Relaxed structures from a DFT study of the solute Pb on the (100) surface of Cu (Fm-3m); unreconstructed, with the step along [011], on the vicinal (9 -1 1) surface with terraces 11.4 Å wide, one Pb per 7.6 Å of step

They can include metastable forms, forms that only their symmetry keeps from distorting, and reference structures, such as a clean host or a free molecule. Many lattices were held, and may come from another functional.

A slab (80 Cu and 1 Pb atoms), relaxed in PBEsol with the first 39 atoms held:
81
Lattice="7.5721 0 0 3.786 11.4974 0 0 0 24.2" pbc="T T F"
Cu 1.262 2.078 5.507
Cu 3.786 2.078 5.507
Cu 6.31 2.078 5.507
Cu 3.786 4.571 5.898
Cu 6.31 4.571 5.898
Cu 8.834 4.571 5.898
Cu 3.786 7.065 6.29
Cu 6.31 7.065 6.29
Cu 8.834 7.065 6.29
Cu 3.786 9.558 6.682
Cu 6.31 9.558 6.682
Cu 8.834 9.558 6.682
Cu 2.524 0.554 7.074
Cu 5.048 0.554 7.074
Cu 7.572 0.554 7.074
Cu 2.524 3.048 7.466
Cu 5.048 3.048 7.466
Cu 7.572 3.048 7.466
Cu 2.524 5.541 7.857
Cu 5.048 5.541 7.857
Cu 7.572 5.541 7.857
Cu 5.048 8.034 8.249
Cu 7.572 8.034 8.249
Cu 10.096 8.034 8.249
Cu 5.048 10.528 8.641
Cu 7.572 10.528 8.641
Cu 10.096 10.528 8.641
Cu 1.262 1.524 9.033
Cu 3.786 1.524 9.033
Cu 6.31 1.524 9.033
Cu 3.786 4.017 9.425
Cu 6.31 4.017 9.425
Cu 8.834 4.017 9.425
Cu 3.786 6.511 9.816
Cu 6.31 6.511 9.816
Cu 8.834 6.511 9.816
Cu 3.786 9.004 10.208
Cu 6.31 9.004 10.208
Cu 8.834 9.004 10.208
Cu -0.001 0 10.605
Cu 5.049 0 10.605
Cu 6.31 11.496 10.601
Cu 2.524 2.482 11
Cu 5.045 2.485 11.004
Cu 7.575 2.485 11.004
Cu 2.524 4.976 11.391
Cu 5.044 4.977 11.378
Cu 7.576 4.977 11.378
Cu 2.524 7.484 11.775
Cu 5.045 7.475 11.775
Cu 7.575 7.475 11.775
Cu 5.048 9.975 12.173
Cu 7.572 9.975 12.173
Cu 10.096 9.991 12.178
Cu 1.262 0.949 12.58
Cu 3.786 0.949 12.58
Cu 6.31 0.96 12.593
Cu 6.31 3.454 12.944
Cu 1.279 3.46 12.974
Cu 3.769 3.46 12.974
Cu 3.769 5.936 13.341
Cu 6.31 5.942 13.318
Cu 8.851 5.936 13.341
Cu 6.31 8.428 13.718
Cu 3.786 8.457 13.713
Cu 8.834 8.457 13.713
Cu 6.31 10.94 14.172
Cu 3.796 10.988 14.189
Cu 8.824 10.988 14.189
Cu 2.524 1.882 14.496
Cu 5.047 1.966 14.495
Cu 7.573 1.966 14.495
Cu 5.088 4.435 14.861
Cu 7.533 4.435 14.861
Cu 5.046 6.895 15.234
Cu 7.574 6.895 15.234
Cu 2.524 6.988 15.257
Cu 5.045 9.354 15.586
Cu 7.575 9.354 15.586
Cu 10.096 9.419 15.581
Pb 2.524 4.322 15.712

A slab (80 Cu and 1 Pb atoms), relaxed in PBEsol with the first 39 atoms held:
81
Lattice="7.5721 0 0 3.786 11.4974 0 0 0 24.2" pbc="T T F"
Cu 1.262 2.078 5.507
Cu 3.786 2.078 5.507
Cu 6.31 2.078 5.507
Cu 3.786 4.571 5.898
Cu 6.31 4.571 5.898
Cu 8.834 4.571 5.898
Cu 3.786 7.065 6.29
Cu 6.31 7.065 6.29
Cu 8.834 7.065 6.29
Cu 3.786 9.558 6.682
Cu 6.31 9.558 6.682
Cu 8.834 9.558 6.682
Cu 2.524 0.554 7.074
Cu 5.048 0.554 7.074
Cu 7.572 0.554 7.074
Cu 2.524 3.048 7.466
Cu 5.048 3.048 7.466
Cu 7.572 3.048 7.466
Cu 2.524 5.541 7.857
Cu 5.048 5.541 7.857
Cu 7.572 5.541 7.857
Cu 5.048 8.034 8.249
Cu 7.572 8.034 8.249
Cu 10.096 8.034 8.249
Cu 5.048 10.528 8.641
Cu 7.572 10.528 8.641
Cu 10.096 10.528 8.641
Cu 1.262 1.524 9.033
Cu 3.786 1.524 9.033
Cu 6.31 1.524 9.033
Cu 3.786 4.017 9.425
Cu 6.31 4.017 9.425
Cu 8.834 4.017 9.425
Cu 3.786 6.511 9.816
Cu 6.31 6.511 9.816
Cu 8.834 6.511 9.816
Cu 3.786 9.004 10.208
Cu 6.31 9.004 10.208
Cu 8.834 9.004 10.208
Cu 6.315 11.489 10.616
Cu 8.834 11.492 10.615
Cu 11.353 11.489 10.616
Cu 2.523 2.466 10.999
Cu 5.048 2.476 11.005
Cu 7.573 2.466 10.999
Cu 2.517 4.975 11.363
Cu 5.048 4.989 11.362
Cu 7.579 4.975 11.363
Cu 2.52 7.482 11.768
Cu 5.048 7.487 11.762
Cu 7.576 7.482 11.768
Cu 5.048 9.971 12.186
Cu 7.59 9.98 12.214
Cu 10.078 9.98 12.214
Cu 1.262 0.92 12.6
Cu 3.805 0.937 12.611
Cu 6.291 0.937 12.611
Cu 1.262 3.41 12.948
Cu 3.773 3.484 12.914
Cu 6.323 3.484 12.914
Cu 8.834 5.899 13.313
Cu 3.783 5.959 13.307
Cu 6.313 5.959 13.307
Cu 3.779 8.43 13.713
Cu 6.317 8.43 13.713
Cu 8.834 8.402 13.732
Cu 3.777 10.926 14.202
Cu 6.319 10.926 14.202
Cu 2.533 1.91 14.495
Cu 7.563 1.91 14.495
Cu 5.048 2.217 14.495
Cu 2.532 4.367 14.839
Cu 7.564 4.367 14.839
Cu 5.048 4.566 14.862
Cu 2.524 6.795 15.229
Cu 7.572 6.795 15.229
Cu 5.048 6.968 15.248
Pb 8.834 11.402 15.436
Cu 5.048 9.371 15.608
Cu 7.515 9.162 15.664
Cu 10.153 9.162 15.664

A slab (80 Cu and 1 Pb atoms), relaxed in PBEsol with the first 39 atoms held:
81
Lattice="7.5721 0 0 3.786 11.4974 0 0 0 24.2" pbc="T T F"
Cu 1.262 2.078 5.507
Cu 3.786 2.078 5.507
Cu 6.31 2.078 5.507
Cu 3.786 4.571 5.898
Cu 6.31 4.571 5.898
Cu 8.834 4.571 5.898
Cu 3.786 7.065 6.29
Cu 6.31 7.065 6.29
Cu 8.834 7.065 6.29
Cu 3.786 9.558 6.682
Cu 6.31 9.558 6.682
Cu 8.834 9.558 6.682
Cu 2.524 0.554 7.074
Cu 5.048 0.554 7.074
Cu 7.572 0.554 7.074
Cu 2.524 3.048 7.466
Cu 5.048 3.048 7.466
Cu 7.572 3.048 7.466
Cu 2.524 5.541 7.857
Cu 5.048 5.541 7.857
Cu 7.572 5.541 7.857
Cu 5.048 8.034 8.249
Cu 7.572 8.034 8.249
Cu 10.096 8.034 8.249
Cu 5.048 10.528 8.641
Cu 7.572 10.528 8.641
Cu 10.096 10.528 8.641
Cu 1.262 1.524 9.033
Cu 3.786 1.524 9.033
Cu 6.31 1.524 9.033
Cu 3.786 4.017 9.425
Cu 6.31 4.017 9.425
Cu 8.834 4.017 9.425
Cu 3.786 6.511 9.816
Cu 6.31 6.511 9.816
Cu 8.834 6.511 9.816
Cu 3.786 9.004 10.208
Cu 6.31 9.004 10.208
Cu 8.834 9.004 10.208
Cu 2.524 0.001 10.603
Cu 3.784 11.494 10.609
Cu 8.836 11.494 10.609
Cu 2.524 2.484 10.997
Cu 5.048 2.484 10.996
Cu 7.572 2.484 10.996
Cu 2.524 4.975 11.382
Cu 5.05 4.979 11.382
Cu 7.57 4.979 11.382
Cu 2.524 7.478 11.769
Cu 5.047 7.48 11.774
Cu 7.573 7.48 11.774
Cu 5.047 9.978 12.178
Cu 7.574 9.978 12.178
Cu 10.096 9.977 12.201
Cu 1.261 0.948 12.58
Cu 3.787 0.948 12.58
Cu 6.31 0.951 12.586
Cu 1.26 3.448 12.953
Cu 3.789 3.448 12.953
Cu 6.31 3.45 12.954
Cu 3.786 5.947 13.33
Cu 8.834 5.947 13.33
Cu 6.31 5.953 13.336
Cu 6.31 8.449 13.709
Cu 3.77 8.451 13.73
Cu 8.85 8.451 13.73
Cu 3.791 10.977 14.189
Cu 6.31 10.972 14.175
Cu 8.829 10.977 14.189
Cu 2.524 1.944 14.484
Cu 5.049 1.956 14.493
Cu 7.571 1.956 14.493
Cu 2.524 4.417 14.848
Cu 5.047 4.44 14.851
Cu 7.573 4.44 14.851
Cu 2.524 6.872 15.241
Cu 5.046 6.92 15.237
Cu 7.574 6.92 15.237
Cu 5.096 9.369 15.6
Cu 7.524 9.369 15.6
Pb 10.096 9.485 16.238

A slab (81 Cu and 1 Pb atoms), relaxed in PBEsol with the first 39 atoms held:
82
Lattice="7.5721 0 0 3.786 11.4974 0 0 0 24.2" pbc="T T F"
Cu 1.262 2.078 5.507
Cu 3.786 2.078 5.507
Cu 6.31 2.078 5.507
Cu 3.786 4.571 5.898
Cu 6.31 4.571 5.898
Cu 8.834 4.571 5.898
Cu 3.786 7.065 6.29
Cu 6.31 7.065 6.29
Cu 8.834 7.065 6.29
Cu 3.786 9.558 6.682
Cu 6.31 9.558 6.682
Cu 8.834 9.558 6.682
Cu 2.524 0.554 7.074
Cu 5.048 0.554 7.074
Cu 7.572 0.554 7.074
Cu 2.524 3.048 7.466
Cu 5.048 3.048 7.466
Cu 7.572 3.048 7.466
Cu 2.524 5.541 7.857
Cu 5.048 5.541 7.857
Cu 7.572 5.541 7.857
Cu 5.048 8.034 8.249
Cu 7.572 8.034 8.249
Cu 10.096 8.034 8.249
Cu 5.048 10.528 8.641
Cu 7.572 10.528 8.641
Cu 10.096 10.528 8.641
Cu 1.262 1.524 9.033
Cu 3.786 1.524 9.033
Cu 6.31 1.524 9.033
Cu 3.786 4.017 9.425
Cu 6.31 4.017 9.425
Cu 8.834 4.017 9.425
Cu 3.786 6.511 9.816
Cu 6.31 6.511 9.816
Cu 8.834 6.511 9.816
Cu 3.786 9.004 10.208
Cu 6.31 9.004 10.208
Cu 8.834 9.004 10.208
Cu 2.524 0.005 10.606
Cu 5.049 0 10.611
Cu 7.571 0 10.611
Cu 2.524 2.489 10.999
Cu 5.048 2.483 11.007
Cu 7.572 2.483 11.007
Cu 2.524 4.98 11.381
Cu 5.048 4.981 11.382
Cu 7.572 4.981 11.382
Cu 2.524 7.473 11.773
Cu 5.051 7.484 11.779
Cu 7.569 7.484 11.779
Cu 5.052 9.98 12.173
Cu 7.568 9.98 12.173
Cu 10.096 9.974 12.183
Cu 1.265 0.96 12.589
Cu 3.783 0.96 12.589
Cu 6.31 0.952 12.593
Cu 1.258 3.451 12.962
Cu 3.79 3.451 12.962
Cu 6.31 3.455 12.962
Cu 3.788 5.94 13.337
Cu 8.832 5.94 13.337
Cu 6.31 5.952 13.339
Cu 3.785 8.437 13.719
Cu 8.835 8.437 13.719
Cu 6.31 8.463 13.736
Cu 3.821 10.957 14.162
Cu 6.31 10.978 14.198
Cu 8.799 10.957 14.162
Cu 2.524 1.949 14.506
Cu 5.037 1.967 14.535
Cu 7.583 1.967 14.535
Cu 2.524 4.422 14.861
Cu 5.049 4.445 14.87
Cu 7.571 4.445 14.87
Cu 2.524 6.896 15.238
Cu 5.046 6.925 15.241
Cu 7.574 6.925 15.241
Cu 10.096 9.34 15.621
Cu 5.038 9.385 15.614
Cu 7.582 9.385 15.614
Pb 6.31 0.434 16.429

A slab (81 Cu and 1 Pb atoms), relaxed in PBEsol with the first 39 atoms held:
82
Lattice="7.5721 0 0 3.786 11.4974 0 0 0 24.2" pbc="T T F"
Cu 1.262 2.078 5.507
Cu 3.786 2.078 5.507
Cu 6.31 2.078 5.507
Cu 3.786 4.571 5.898
Cu 6.31 4.571 5.898
Cu 8.834 4.571 5.898
Cu 3.786 7.065 6.29
Cu 6.31 7.065 6.29
Cu 8.834 7.065 6.29
Cu 3.786 9.558 6.682
Cu 6.31 9.558 6.682
Cu 8.834 9.558 6.682
Cu 2.524 0.554 7.074
Cu 5.048 0.554 7.074
Cu 7.572 0.554 7.074
Cu 2.524 3.048 7.466
Cu 5.048 3.048 7.466
Cu 7.572 3.048 7.466
Cu 2.524 5.541 7.857
Cu 5.048 5.541 7.857
Cu 7.572 5.541 7.857
Cu 5.048 8.034 8.249
Cu 7.572 8.034 8.249
Cu 10.096 8.034 8.249
Cu 5.048 10.528 8.641
Cu 7.572 10.528 8.641
Cu 10.096 10.528 8.641
Cu 1.262 1.524 9.033
Cu 3.786 1.524 9.033
Cu 6.31 1.524 9.033
Cu 3.786 4.017 9.425
Cu 6.31 4.017 9.425
Cu 8.834 4.017 9.425
Cu 3.786 6.511 9.816
Cu 6.31 6.511 9.816
Cu 8.834 6.511 9.816
Cu 3.786 9.004 10.208
Cu 6.31 9.004 10.208
Cu 8.834 9.004 10.208
Cu 0.001 0 10.611
Cu 2.523 0 10.611
Cu 8.834 11.495 10.597
Cu 2.525 2.482 11.007
Cu 5.048 2.484 11.006
Cu 7.571 2.482 11.007
Cu 2.524 4.977 11.388
Cu 5.048 4.976 11.384
Cu 7.572 4.977 11.388
Cu 2.523 7.477 11.778
Cu 5.048 7.485 11.767
Cu 7.573 7.477 11.778
Cu 5.048 9.98 12.187
Cu 7.571 9.984 12.182
Cu 10.097 9.984 12.182
Cu 1.262 0.955 12.597
Cu 3.791 0.951 12.587
Cu 6.305 0.951 12.587
Cu 1.262 3.452 12.961
Cu 3.785 3.452 12.967
Cu 6.311 3.452 12.967
Cu 3.79 5.945 13.332
Cu 6.306 5.945 13.332
Cu 8.834 5.936 13.343
Cu 3.785 8.442 13.72
Cu 6.311 8.442 13.72
Cu 8.834 8.444 13.718
Cu 3.786 10.969 14.199
Cu 6.31 10.969 14.199
Cu 8.834 10.976 14.197
Cu 2.555 1.925 14.519
Cu 7.541 1.925 14.519
Cu 5.048 1.957 14.516
Cu 5.048 4.429 14.885
Cu 2.556 4.456 14.903
Cu 7.541 4.456 14.903
Cu 2.523 6.911 15.248
Cu 5.048 6.904 15.239
Cu 7.573 6.911 15.248
Cu 5.048 9.356 15.592
Cu 7.575 9.363 15.589
Cu 10.094 9.363 15.589
Pb 1.262 2.897 16.669
